Relaxed structures: WCo4Rh4

Biaxial strain was applied to WCo4Rh4 in the (100) plane. Positive strain is tensile. Indices refer to the conventional cell of the ordered crystal (Cm). On the tetragonal axes of the simpler crystal in which Co and Rh aren't told apart, (100) is of the type {100}. The atoms and the rest of the lattice relaxed, so that the only stress is the imposed one.

WCo4Rh4 (Cm), spin-polarized, relaxed in PBEsol:
{"group": "Cm", "cell": {"a": 11.072, "b": 3.632, "c": 7.806, "beta": 134.81}, "sites": [["Co", "2a", 0.1683, 0.5, 0.3322], ["Co", "2a", 0.333, 0, 0.3373], ["Co", "2a", 0.3363, 0, 0.0027], ["Co", "2a", 0.4951, 0.5, 0.6579], ["Rh", "2a", 0.1647, 0.5, 0.6699], ["Rh", "2a", 0.1693, 0.5, 0.0057], ["Rh", "2a", 0.3345, 0, 0.6624], ["Rh", "2a", 0.4969, 0.5, 0.3279], ["W", "2a", 0.0018, 0, 0.0042]]}

WCo4Rh4 (Cm), -1% biaxial strain in the (100) plane, spin-polarized, relaxed in PBEsol:
{"group": "Cm", "cell": {"a": 11.053, "b": 3.596, "c": 7.728, "beta": 134.33}, "sites": [["Co", "2a", 0.1683, 0.5, 0.3323], ["Co", "2a", 0.3329, 0, 0.3366], ["Co", "2a", 0.3366, 0, 0.003], ["Co", "2a", 0.495, 0.5, 0.6578], ["Rh", "2a", 0.165, 0.5, 0.6699], ["Rh", "2a", 0.1693, 0.5, 0.0053], ["Rh", "2a", 0.3348, 0, 0.6622], ["Rh", "2a", 0.4965, 0.5, 0.3285], ["W", "2a", 0.0018, 0, 0.0045]]}

WCo4Rh4 (Cm), +1% biaxial strain in the (100) plane, spin-polarized, relaxed in PBEsol:
{"group": "Cm", "cell": {"a": 11.095, "b": 3.668, "c": 7.807, "beta": 134.72}, "sites": [["Co", "2a", 0.3338, 0, 0.9977], ["Co", "2a", 0.3364, 0, 0.6682], ["Co", "2a", 0.3372, 0, 0.3418], ["Co", "2a", 0.4951, 0.5, 0.6621], ["Rh", "2a", 0.1633, 0.5, 0.9939], ["Rh", "2a", 0.17, 0.5, 0.6727], ["Rh", "2a", 0.1716, 0.5, 0.3373], ["Rh", "2a", 0.4946, 0.5, 0.33], ["W", "2a", 0.498, 0.5, 0.9961]]}

WCo4Rh4 (Cm), +2% biaxial strain in the (100) plane, spin-polarized, relaxed in PBEsol:
{"group": "Cm", "cell": {"a": 11.118, "b": 3.705, "c": 7.762, "beta": 134.26}, "sites": [["Co", "2a", 0.3342, 0, 0.6701], ["Co", "2a", 0.3367, 0, 0.0048], ["Co", "2a", 0.337, 0, 0.3327], ["Co", "2a", 0.4944, 0.5, 0.3273], ["Rh", "2a", 0.1628, 0.5, 0.3324], ["Rh", "2a", 0.1711, 0.5, 0.6687], ["Rh", "2a", 0.1711, 0.5, 0.0052], ["Rh", "2a", 0.4943, 0.5, 0.6586], ["W", "2a", 0.4984, 0.5, 0.0003]]}

WCo4Rh4 (Cm), +2% biaxial strain in the (100) plane, other dimensions held, spin-polarized, relaxed in PBEsol:
{"group": "Cm", "cell": {"a": 11.183, "b": 3.705, "c": 7.856, "beta": 134.6}, "sites": [["Co", "2a", 0.3339, 0, 0.9977], ["Co", "2a", 0.3364, 0, 0.6683], ["Co", "2a", 0.3376, 0, 0.3422], ["Co", "2a", 0.4946, 0.5, 0.6616], ["Rh", "2a", 0.1626, 0.5, 0.9934], ["Rh", "2a", 0.1707, 0.5, 0.3362], ["Rh", "2a", 0.1711, 0.5, 0.6737], ["Rh", "2a", 0.4945, 0.5, 0.3296], ["W", "2a", 0.4986, 0.5, 0.9972]]}
